Relaxed point defects in YZnAsO (R-3m)

Each is one defect in a periodic cell, named by the atoms that it adds and removes. Nearby atoms may have rearranged, and its site needn't be the most stable one. Unless it was free, the lattice is the bulk crystal's, which may come from another functional.

Y in place of one Zn atom (As14O14Y15Zn13, charge +1), loosely relaxed in r2SCAN:
56
Lattice="-9.8728 -3.42 0 -7.8982 6.8401 0 -1.9746 -1.14 -10.2991" pbc="T T T"
O -9.876 -3.417 -9.414
O -15.8 0.007 -9.427
O -11.851 -0.017 -9.419
O -7.913 0.007 -9.416
O -3.948 -0.011 -9.423
O -13.808 3.427 -9.424
O -9.88 3.445 -9.425
Y -11.856 4.553 -8.952
Y -11.844 -2.284 -8.895
Y -7.901 -2.272 -8.885
Y -17.753 1.137 -8.9
Y -13.82 1.128 -8.897
Y -9.885 1.135 -8.884
Y -5.938 1.138 -8.891
As -5.929 -1.153 -6.882
As -13.831 -1.128 -6.876
As -9.881 -1.13 -6.868
As -15.776 2.282 -6.871
As -11.849 2.262 -6.879
As -7.874 2.262 -6.881
As -9.877 5.683 -6.863
Zn -9.856 3.323 -6.052
Zn -9.8 -3.382 -6.043
Zn -11.856 -0.01 -6.018
Zn -7.899 -0.006 -6.028
Zn -4.018 0.049 -6.047
Zn -13.798 3.425 -6.025
Zn -5.927 3.439 -6.022
Zn -6.002 -1.18 -4.285
Zn -13.851 -1.072 -4.273
Zn -9.893 -1.072 -4.273
Zn -11.873 2.231 -4.282
Zn -7.823 2.241 -4.286
Zn -15.721 2.269 -4.282
Y -9.886 5.692 -4.176
As -11.872 -0.015 -3.387
As -7.917 0.001 -3.401
As -9.85 3.21 -3.354
As -13.778 3.421 -3.395
As -5.937 3.457 -3.388
As -9.694 -3.322 -3.339
As -4.151 0.109 -3.347
Y -13.819 1.143 -1.351
Y -7.864 -2.264 -1.339
Y -9.875 1.108 -1.342
Y -5.957 1.167 -1.333
Y -1.984 1.192 -1.329
Y -11.888 4.532 -1.322
Y -7.85 4.542 -1.33
O -9.876 5.694 -0.912
O -9.875 -1.151 -0.81
O -5.913 -1.141 -0.803
O -15.782 2.278 -0.812
O -11.851 2.272 -0.813
O -7.904 2.29 -0.802
O -3.947 2.288 -0.806

Zn in place of one O atom (As14O13Y14Zn15, charge +2), loosely relaxed in r2SCAN:
56
Lattice="-9.8728 -3.42 0 -7.8982 6.8401 0 -1.9746 -1.14 -10.2991" pbc="T T T"
O -3.941 -0.028 -9.484
O -13.82 3.434 -9.476
O -9.907 3.437 -9.49
O -9.922 -3.427 -9.411
O -15.785 -0.006 -9.391
O -7.869 -0.033 -9.403
O -11.831 0.064 -9.406
Y -11.866 4.55 -8.954
Y -11.837 -2.254 -8.867
Y -7.924 -2.278 -8.85
Y -17.747 1.142 -8.869
Y -13.813 1.125 -8.859
Y -9.867 1.132 -8.853
Y -5.938 1.128 -8.859
As -9.885 5.69 -6.959
As -5.917 -1.145 -6.856
As -11.85 2.31 -6.859
As -13.795 -1.155 -6.847
As -9.868 -1.143 -6.831
As -15.811 2.263 -6.836
As -7.906 2.274 -6.841
Zn -9.879 -3.412 -6.041
Zn -11.828 0.037 -6.042
Zn -7.889 -0.001 -5.991
Zn -3.956 -0.004 -6.039
Zn -13.845 3.426 -6.04
Zn -9.863 3.423 -6.035
Zn -5.907 3.392 -6.046
Zn -9.876 5.701 -4.554
Zn -13.703 -1.144 -4.265
Zn -15.852 2.191 -4.256
Zn -11.885 2.386 -4.265
Zn -9.875 -1.133 -4.229
Zn -5.93 -1.145 -4.248
Zn -7.882 2.278 -4.239
As -9.915 -3.439 -3.363
As -7.897 0.009 -3.393
As -3.899 -0.021 -3.367
As -11.805 0.117 -3.421
As -5.843 3.336 -3.425
As -13.924 3.409 -3.426
As -9.865 3.481 -3.363
Zn -9.884 5.685 -2.074
Y -11.845 -1.915 -1.367
Y -12.176 4.375 -1.361
Y -7.572 4.386 -1.364
Y -7.967 -2.262 -1.332
Y -13.807 1.134 -1.333
Y -5.898 1.074 -1.328
Y -9.822 1.205 -1.331
O -6.022 -1.18 -0.789
O -9.856 -1.028 -0.798
O -11.876 2.226 -0.796
O -7.809 2.221 -0.793
O -15.714 2.269 -0.801
O -3.976 2.328 -0.797

Zn in place of one O atom (As14O13Y14Zn15, charge -2), relaxed in r2SCAN:
56
Lattice="-9.8728 -3.42 0 -7.8982 6.8401 0 -1.9746 -1.14 -10.2991" pbc="T T T"
O -7.877 -0.014 -9.458
O -9.923 -3.401 -9.445
O -15.781 -0.019 -9.45
O -11.827 -0.009 -9.444
O -3.954 0.204 -9.447
O -14.134 3.282 -9.445
O -9.527 3.282 -9.431
Y -11.858 4.61 -8.984
Y -11.845 -2.254 -8.912
Y -7.961 -2.266 -8.922
Y -13.801 1.127 -8.927
Y -9.885 1.133 -8.925
Y -5.955 1.143 -8.926
Y -17.702 1.162 -8.902
As -5.918 -1.154 -6.975
As -11.839 2.323 -6.992
As -13.813 -1.127 -6.9
As -9.868 -1.119 -6.909
As -15.818 2.281 -6.871
As -7.879 2.271 -6.856
As -9.882 5.692 -6.921
Zn -11.838 0.057 -6.1
Zn -13.827 3.425 -6.105
Zn -9.889 -3.386 -6.01
Zn -7.873 -0.007 -6.043
Zn -3.973 0.01 -6.044
Zn -9.863 3.412 -6.02
Zn -5.903 3.425 -6.039
Zn -13.764 -1.184 -4.315
Zn -9.87 -1.175 -4.282
Zn -5.922 -1.121 -4.325
Zn -15.898 2.243 -4.279
Zn -7.94 2.284 -4.264
Zn -11.846 2.356 -4.334
Zn -9.903 5.696 -4.349
As -7.904 -0.005 -3.457
As -11.823 0.074 -3.516
As -13.903 3.415 -3.532
As -5.874 3.363 -3.467
As -9.948 -3.434 -3.395
As -3.942 -0.027 -3.443
As -9.893 3.482 -3.388
Y -8.007 -2.284 -1.375
Y -11.836 -1.947 -1.358
Y -13.804 1.128 -1.402
Y -5.862 1.06 -1.384
Y -9.828 1.239 -1.377
Y -12.201 4.363 -1.332
Y -7.508 4.36 -1.303
Zn -9.845 5.616 -1.31
O -6.094 -1.143 -0.865
O -9.833 -1.004 -0.859
O -7.809 2.143 -0.859
O -11.888 2.157 -0.867
O -15.631 2.343 -0.855
O -3.998 2.352 -0.871

Zn in place of one O atom (As14O13Y14Zn15, charge +1, atomic moments summing to 0.6 μB), loosely relaxed in r2SCAN:
56
Lattice="-9.8728 -3.42 0 -7.8982 6.8401 0 -1.9746 -1.14 -10.2991" pbc="T T T"
O -3.932 -0.011 -9.487
O -9.906 3.434 -9.49
O -9.937 -3.412 -9.409
O -15.79 -0.049 -9.389
O -11.799 0.043 -9.401
O -7.86 0.001 -9.405
O -13.804 3.431 -9.449
Y -11.858 4.558 -8.976
Y -11.835 -2.255 -8.872
Y -7.936 -2.289 -8.861
Y -13.814 1.124 -8.865
Y -9.856 1.141 -8.862
Y -5.927 1.129 -8.877
Y -17.728 1.151 -8.882
As -5.907 -1.141 -6.87
As -15.805 2.267 -6.878
As -11.838 2.308 -6.866
As -9.87 5.693 -6.939
As -13.795 -1.152 -6.849
As -9.858 -1.136 -6.849
As -7.899 2.285 -6.843
Zn -9.858 -3.405 -6.031
Zn -11.826 0.034 -6.042
Zn -7.877 0.006 -6.003
Zn -3.943 -0.008 -6.032
Zn -13.837 3.427 -6.049
Zn -9.86 3.43 -6.02
Zn -5.902 3.407 -6.045
Zn -9.869 5.705 -4.498
Zn -13.72 -1.148 -4.257
Zn -5.923 -1.147 -4.251
Zn -15.877 2.208 -4.279
Zn -11.882 2.386 -4.263
Zn -9.861 -1.144 -4.243
Zn -7.902 2.284 -4.238
As -13.938 3.397 -3.465
As -9.923 -3.438 -3.376
As -7.89 0.01 -3.406
As -3.907 -0.02 -3.364
As -11.803 0.109 -3.436
As -5.86 3.355 -3.435
As -9.881 3.482 -3.346
Zn -10.007 5.643 -1.943
Y -11.819 -1.925 -1.38
Y -7.608 4.407 -1.379
Y -7.925 -2.286 -1.328
Y -5.885 1.104 -1.331
Y -13.81 1.167 -1.324
Y -9.801 1.189 -1.331
Y -12.284 4.3 -1.288
O -6.042 -1.097 -0.79
O -9.838 -1.041 -0.808
O -15.754 2.249 -0.809
O -11.81 2.16 -0.787
O -7.806 2.231 -0.8
O -3.963 2.335 -0.819

Zn in place of one O atom (As14O13Y14Zn15, charge -1, atomic moments summing to 0.6 μB), loosely relaxed in r2SCAN:
56
Lattice="-9.8728 -3.42 0 -7.8982 6.8401 0 -1.9746 -1.14 -10.2991" pbc="T T T"
O -7.857 -0.008 -9.452
O -3.941 0.088 -9.471
O -9.697 3.366 -9.454
O -9.944 -3.413 -9.445
O -15.798 -0.041 -9.438
O -11.817 0.02 -9.437
O -14.03 3.335 -9.427
Y -11.869 4.567 -9.085
Y -11.847 -2.255 -8.904
Y -7.97 -2.274 -8.893
Y -17.736 1.146 -8.898
Y -13.82 1.116 -8.897
Y -9.867 1.145 -8.915
Y -5.934 1.131 -8.923
As -13.807 -1.142 -6.889
As -9.86 -1.107 -6.923
As -5.896 -1.149 -6.941
As -15.802 2.271 -6.919
As -11.825 2.328 -6.941
As -7.89 2.278 -6.86
As -9.874 5.696 -6.922
Zn -11.836 0.051 -6.094
Zn -13.828 3.426 -6.097
Zn -5.904 3.42 -6.061
Zn -9.848 -3.375 -6.043
Zn -7.858 -0.004 -6.044
Zn -3.952 0.002 -6.02
Zn -9.852 3.432 -5.999
Zn -9.861 5.709 -4.39
Zn -13.751 -1.183 -4.284
Zn -9.856 -1.154 -4.314
Zn -5.899 -1.117 -4.283
Zn -15.882 2.238 -4.325
Zn -7.934 2.297 -4.252
Zn -11.85 2.376 -4.288
As -11.81 0.083 -3.501
As -13.919 3.409 -3.522
As -5.87 3.372 -3.475
As -9.909 -3.418 -3.446
As -7.896 0.012 -3.449
As -3.897 -0.036 -3.388
As -9.887 3.504 -3.334
Zn -9.965 5.574 -1.525
Y -7.999 -2.284 -1.374
Y -11.807 -1.985 -1.389
Y -13.812 1.115 -1.381
Y -5.875 1.077 -1.374
Y -9.823 1.223 -1.364
Y -7.561 4.417 -1.351
Y -12.284 4.317 -1.3
O -3.972 2.333 -0.866
O -6.097 -1.133 -0.829
O -9.847 -1.018 -0.848
O -11.877 2.153 -0.827
O -7.81 2.187 -0.846
O -15.678 2.313 -0.844

Zn in place of one O atom (As14O13Y14Zn15, charge -3, atomic moments summing to 0.7 μB), loosely relaxed in r2SCAN:
56
Lattice="-9.8728 -3.42 0 -7.8982 6.8401 0 -1.9746 -1.14 -10.2991" pbc="T T T"
O -9.908 -3.396 -9.452
O -15.785 -0.015 -9.462
O -11.841 -0.016 -9.459
O -7.887 -0.003 -9.469
O -3.963 0.277 -9.426
O -9.47 3.238 -9.426
O -14.159 3.269 -9.438
Y -11.846 -2.258 -8.931
Y -7.961 -2.268 -8.944
Y -13.804 1.128 -8.948
Y -9.894 1.127 -8.948
Y -5.966 1.145 -8.938
Y -17.704 1.164 -8.921
Y -11.859 4.616 -8.864
As -5.943 -1.147 -6.972
As -11.849 2.298 -7.008
As -13.822 -1.124 -6.899
As -9.876 -1.123 -6.926
As -15.82 2.282 -6.882
As -7.875 2.27 -6.861
As -9.87 5.69 -6.916
Zn -11.843 0.041 -6.098
Zn -13.827 3.42 -6.104
Zn -9.874 -3.38 -5.981
Zn -7.898 -0.003 -6.039
Zn -3.977 0.009 -6.044
Zn -9.876 3.386 -6.022
Zn -5.909 3.434 -6.032
Zn -13.787 -1.189 -4.312
Zn -9.871 -1.211 -4.275
Zn -5.909 -1.112 -4.327
Zn -15.883 2.278 -4.277
Zn -11.812 2.33 -4.342
Zn -7.955 2.289 -4.267
Zn -9.899 5.689 -4.329
As -11.824 0.048 -3.516
As -7.909 -0.01 -3.469
As -13.862 3.417 -3.534
As -5.886 3.383 -3.464
As -9.958 -3.456 -3.37
As -3.933 -0.027 -3.442
As -9.894 3.486 -3.393
Y -8.008 -2.293 -1.383
Y -13.803 1.131 -1.415
Y -5.859 1.062 -1.396
Y -9.837 1.24 -1.391
Y -11.84 -1.982 -1.343
Y -12.133 4.404 -1.338
Y -7.549 4.38 -1.316
Zn -9.821 5.645 -1.174
O -6.087 -1.139 -0.882
O -9.82 -1.002 -0.875
O -7.819 2.126 -0.884
O -11.896 2.166 -0.883
O -15.621 2.355 -0.873
O -4.008 2.36 -0.882

Zn in place of one As atom (As13O14Y14Zn15, charge +3), loosely relaxed in r2SCAN:
56
Lattice="-9.8728 -3.42 0 -7.8982 6.8401 0 -1.9746 -1.14 -10.2991" pbc="T T T"
O -15.781 -0.015 -9.497
O -11.845 0.017 -9.484
O -7.911 0.005 -9.463
O -13.844 3.428 -9.491
O -9.929 -3.459 -9.431
O -3.878 -0.032 -9.444
O -9.878 3.507 -9.449
Y -11.841 -2.215 -8.986
Y -17.71 1.099 -8.994
Y -13.816 1.148 -8.986
Y -5.912 1.13 -8.955
Y -11.905 4.539 -9.015
Y -7.909 -2.276 -8.944
Y -9.876 1.168 -8.946
As -9.914 -1.151 -6.905
As -13.747 -1.138 -6.902
As -5.91 -1.121 -6.907
As -15.807 2.19 -6.901
As -11.841 2.335 -6.905
As -7.906 2.294 -6.915
Zn -9.845 5.741 -6.527
Zn -9.644 -3.313 -5.952
Zn -11.825 0.042 -5.984
Zn -7.926 0.003 -6.016
Zn -4.088 0.102 -5.969
Zn -9.854 3.294 -5.991
Zn -5.903 3.342 -6.001
Zn -13.855 3.429 -6.032
Zn -5.975 -1.17 -4.275
Zn -13.797 -1.099 -4.263
Zn -9.889 -1.086 -4.261
Zn -15.771 2.213 -4.263
Zn -11.899 2.279 -4.267
Zn -7.858 2.261 -4.28
Zn -9.879 5.695 -3.919
As -9.85 -3.394 -3.486
As -3.98 0.016 -3.489
As -9.866 3.396 -3.495
As -11.844 0.021 -3.415
As -7.903 0.009 -3.437
As -13.852 3.42 -3.442
As -5.917 3.396 -3.417
Y -7.896 -2.274 -1.375
Y -13.802 1.125 -1.426
Y -9.862 1.154 -1.411
Y -5.942 1.154 -1.373
Y -1.959 1.158 -1.387
Y -11.898 4.546 -1.419
Y -7.872 4.571 -1.39
O -9.864 -1.122 -0.888
O -5.954 -1.145 -0.856
O -3.925 2.233 -0.862
O -15.778 2.271 -0.893
O -11.832 2.295 -0.891
O -7.902 2.32 -0.86
O -9.9 5.684 -0.917

Zn in place of one As atom (As13O14Y14Zn15, charge -3), relaxed in r2SCAN:
56
Lattice="-9.8728 -3.42 0 -7.8982 6.8401 0 -1.9746 -1.14 -10.2991" pbc="T T T"
O -9.798 -3.362 -9.494
O -7.885 -0.004 -9.459
O -4.042 0.061 -9.498
O -9.864 3.32 -9.502
O -15.778 0.003 -9.43
O -11.852 0.055 -9.447
O -13.848 3.405 -9.45
Y -7.878 -2.283 -8.919
Y -13.824 1.142 -8.88
Y -9.876 1.114 -8.924
Y -5.937 1.159 -8.912
Y -11.853 -2.364 -8.849
Y -17.845 1.178 -8.842
Y -11.761 4.594 -8.827
Zn -9.867 5.696 -7.06
As -5.934 -1.153 -6.864
As -13.877 -1.132 -6.86
As -9.863 -1.131 -6.872
As -11.821 2.214 -6.85
As -7.877 2.249 -6.862
As -15.767 2.327 -6.856
Zn -3.817 -0.065 -6.172
Zn -9.854 3.559 -6.181
Zn -10.004 -3.492 -6.147
Zn -11.869 -0.053 -6.041
Zn -7.893 -0.01 -6.031
Zn -13.762 3.413 -6.042
Zn -5.947 3.48 -6.04
Zn -9.878 5.701 -4.578
Zn -9.871 -1.186 -4.264
Zn -5.876 -1.111 -4.27
Zn -3.974 2.238 -4.263
Zn -15.835 2.333 -4.263
Zn -11.788 2.294 -4.264
Zn -7.961 2.307 -4.263
As -11.851 0.006 -3.411
As -7.898 0.009 -3.419
As -3.916 -0.001 -3.357
As -13.806 3.429 -3.41
As -5.936 3.44 -3.423
As -9.901 -3.419 -3.35
As -9.878 3.463 -3.348
Y -7.902 -2.272 -1.388
Y -9.876 1.147 -1.361
Y -5.901 1.134 -1.399
Y -1.977 1.138 -1.387
Y -11.806 4.584 -1.361
Y -7.912 4.566 -1.395
Y -13.835 1.171 -1.345
O -5.895 -1.126 -0.857
O -7.875 2.214 -0.859
O -3.991 2.334 -0.853
O -9.869 -1.146 -0.814
O -15.792 2.292 -0.812
O -11.862 2.266 -0.83
O -9.839 5.714 -0.79

Zn in place of one Y atom (As14O14Y13Zn15, charge -1), loosely relaxed in r2SCAN:
56
Lattice="-9.8728 -3.42 0 -7.8982 6.8401 0 -1.9746 -1.14 -10.2991" pbc="T T T"
O -9.869 -3.399 -9.453
O -15.802 -0.002 -9.458
O -11.846 -0.012 -9.452
O -7.919 0.014 -9.454
O -3.947 0.395 -9.471
O -14.181 3.199 -9.472
O -9.542 3.247 -9.474
Y -7.931 -2.298 -8.915
Y -11.844 -2.242 -8.918
Y -17.734 1.139 -8.921
Y -13.85 1.098 -8.92
Y -9.851 1.125 -8.926
Y -5.935 1.174 -8.925
Zn -11.833 4.514 -8.755
As -5.821 -1.192 -7.018
As -11.856 2.386 -7.01
As -9.942 5.647 -6.988
As -9.859 -1.14 -6.851
As -13.818 -1.11 -6.806
As -15.84 2.281 -6.796
As -7.887 2.268 -6.824
Zn -9.962 -3.433 -6.056
Zn -7.808 -0.038 -6.1
Zn -11.823 0.084 -6.092
Zn -3.928 0.015 -6.035
Zn -13.841 3.426 -6.036
Zn -9.868 3.416 -6.019
Zn -5.932 3.432 -5.965
Zn -9.872 -1.161 -4.262
Zn -5.877 -1.145 -4.315
Zn -11.845 2.305 -4.281
Zn -9.893 5.693 -4.308
Zn -13.841 -1.132 -4.223
Zn -15.837 2.292 -4.22
Zn -7.915 2.272 -4.249
As -11.841 0.018 -3.452
As -7.87 -0.02 -3.477
As -9.927 -3.424 -3.375
As -3.932 -0.005 -3.398
As -13.815 3.436 -3.429
As -9.881 3.449 -3.393
As -5.95 3.434 -3.357
Y -7.883 -2.255 -1.385
Y -13.819 1.14 -1.396
Y -9.875 1.124 -1.39
Y -5.94 1.15 -1.382
Y -1.975 1.146 -1.277
Y -11.861 4.555 -1.277
Y -7.882 4.564 -1.285
O -9.816 -1.134 -0.874
O -5.939 -1.092 -0.864
O -11.822 2.22 -0.867
O -7.941 2.228 -0.869
O -15.752 2.339 -0.867
O -3.992 2.281 -0.87
O -9.888 5.699 -0.504

Zn in place of one Y atom (As14O14Y13Zn15, charge -2, atomic moments summing to 0.6 μB), loosely relaxed in r2SCAN:
56
Lattice="-9.8728 -3.42 0 -7.8982 6.8401 0 -1.9746 -1.14 -10.2991" pbc="T T T"
O -3.957 0.42 -9.49
O -14.196 3.195 -9.497
O -9.508 3.231 -9.502
O -9.86 -3.395 -9.444
O -15.796 0 -9.449
O -11.846 -0.011 -9.443
O -7.932 0.011 -9.449
Y -7.923 -2.295 -8.908
Y -11.848 -2.248 -8.909
Y -17.736 1.144 -8.914
Y -13.843 1.108 -8.913
Y -9.86 1.133 -8.916
Y -5.943 1.168 -8.917
Zn -11.835 4.541 -8.874
As -5.87 -1.169 -6.977
As -11.845 2.326 -6.957
As -9.925 5.67 -6.968
As -13.818 -1.111 -6.797
As -9.872 -1.145 -6.833
As -15.823 2.285 -6.791
As -7.887 2.266 -6.816
Zn -7.832 -0.044 -6.054
Zn -3.945 0.003 -6.05
Zn -13.81 3.433 -6.059
Zn -9.878 3.431 -6.052
Zn -9.955 -3.446 -6.031
Zn -11.824 0.081 -6.034
Zn -5.931 3.433 -5.97
Zn -9.875 -1.162 -4.253
Zn -5.926 -1.133 -4.327
Zn -11.837 2.253 -4.311
Zn -9.861 5.707 -4.319
Zn -13.835 -1.142 -4.217
Zn -15.817 2.306 -4.217
Zn -7.919 2.275 -4.245
As -11.842 -0.011 -3.378
As -7.898 -0.005 -3.419
As -3.944 -0.016 -3.413
As -13.795 3.434 -3.43
As -9.887 3.442 -3.412
As -5.945 3.437 -3.359
As -9.897 -3.416 -3.345
Y -7.875 -2.257 -1.379
Y -13.814 1.145 -1.39
Y -9.873 1.122 -1.381
Y -5.946 1.151 -1.381
Y -1.977 1.149 -1.298
Y -11.855 4.559 -1.309
Y -7.889 4.568 -1.312
O -9.806 -1.139 -0.853
O -5.937 -1.08 -0.862
O -11.819 2.215 -0.862
O -7.948 2.23 -0.863
O -15.735 2.346 -0.859
O -4.017 2.283 -0.86
O -9.886 5.694 -0.691

One interstitial Zn atom (As32O32Y32Zn33, charge +2), relaxed in r2SCAN:
129
Lattice="7.8982 -4.5601 -10.2991 0 9.1201 -10.2991 7.8982 4.5601 10.2991" pbc="T T T"
As 7.838 4.513 -17.211
Zn 9.753 5.634 -16.439
Zn 7.897 2.247 -16.322
Zn 5.9 5.711 -16.326
Zn 11.847 6.837 -15.435
Zn 7.862 4.539 -14.595
As 9.868 5.698 -13.76
As 7.899 2.286 -13.712
As 5.927 5.705 -13.713
Y 7.904 -0.007 -11.675
Y 5.922 3.416 -11.682
Y 9.87 3.4 -11.677
Y 3.949 6.84 -11.678
Y 7.884 6.841 -11.678
Y 11.847 6.837 -11.669
O 7.915 4.569 -11.153
O 11.848 4.571 -11.16
O 9.884 7.976 -11.16
O 13.811 7.977 -11.16
O 7.901 -2.283 -11.133
O 5.933 1.135 -11.136
O 9.877 1.139 -11.134
O 3.949 4.57 -11.136
O 1.973 7.983 -11.136
O 5.926 7.983 -11.136
O 5.931 3.426 -9.463
O 9.875 3.421 -9.464
O 7.9 6.844 -9.465
O 11.847 6.841 -9.468
O 7.914 -0.009 -9.446
O 3.948 6.859 -9.447
Y 7.884 -2.28 -8.92
Y 5.921 1.145 -8.917
Y 9.869 1.16 -8.921
Y 3.949 4.562 -8.918
Y 7.902 4.568 -8.923
Y 11.846 4.577 -8.93
Y 1.963 7.973 -8.924
Y 5.935 7.973 -8.924
Y 9.883 7.981 -8.929
Y 13.811 7.981 -8.929
As 5.93 -1.145 -6.886
As 3.952 2.274 -6.893
As 7.903 2.275 -6.886
As 11.85 2.364 -6.912
As 1.977 5.697 -6.887
As 5.924 5.698 -6.887
As 9.878 5.701 -6.888
As 13.819 5.702 -6.888
As 7.965 9.075 -6.911
As 11.85 9.114 -6.887
As 9.871 -1.137 -6.837
As 3.952 9.107 -6.825
Zn 11.848 0.147 -6.142
Zn 6.048 10.194 -6.14
Zn 3.95 0.004 -6.041
Zn 7.862 0.022 -6.004
Zn 1.984 3.414 -6.042
Zn 5.919 3.415 -6.042
Zn 9.847 3.442 -6.024
Zn 13.851 3.442 -6.023
Zn 3.95 6.793 -6.003
Zn 7.902 6.808 -6.023
Zn 11.849 6.843 -6.028
Zn 9.902 10.273 -6.025
Zn 5.894 -1.152 -4.275
Zn 3.948 2.278 -4.272
Zn 7.895 2.313 -4.277
Zn 11.847 2.328 -4.297
Zn 1.944 5.677 -4.278
Zn 5.95 5.678 -4.277
Zn 9.877 5.706 -4.258
Zn 13.813 5.707 -4.258
Zn 7.933 9.099 -4.296
Zn 11.846 9.117 -4.259
Zn 9.745 -1.07 -4.162
Zn 3.947 8.968 -4.156
As 11.844 0.014 -3.473
As 5.924 10.257 -3.463
As 3.946 0.008 -3.412
As 7.829 0.047 -3.388
As 1.977 3.419 -3.412
As 5.918 3.419 -3.412
As 9.872 3.423 -3.413
As 13.819 3.424 -3.413
As 3.946 6.752 -3.388
As 7.893 6.846 -3.413
As 11.845 6.847 -3.407
As 9.865 10.266 -3.413
Y 1.985 1.14 -1.37
Y 5.913 1.141 -1.37
Y 9.861 1.148 -1.376
Y 13.833 1.148 -1.376
Y 3.95 4.543 -1.369
Y 7.894 4.553 -1.377
Y 11.848 4.559 -1.382
Y 5.927 7.96 -1.378
Y 9.875 7.976 -1.383
Y 7.912 11.401 -1.379
O 11.848 2.262 -0.853
O 7.881 9.13 -0.854
O 3.949 2.28 -0.831
O 7.896 2.278 -0.834
O 5.921 5.699 -0.835
O 9.865 5.696 -0.837
O 9.87 1.138 0.836
O 13.823 1.138 0.837
O 11.847 4.551 0.836
O 5.92 7.982 0.835
O 9.863 7.986 0.836
O 7.895 11.404 0.834
O 1.985 1.145 0.861
O 5.912 1.145 0.861
O 3.949 4.55 0.861
O 7.882 4.552 0.853
Y 3.949 2.284 1.371
Y 7.912 2.281 1.379
Y 11.847 2.281 1.378
Y 5.926 5.72 1.377
Y 9.875 5.705 1.382
Y 7.892 9.128 1.375
As 9.869 3.415 3.414
As 7.897 6.835 3.413
As 5.928 3.423 3.461
Zn 7.934 4.582 4.294
Zn 9.896 3.41 6.026
Zn 7.899 6.874 6.022
Zn 6.045 3.489 6.136
As 7.959 4.608 6.912
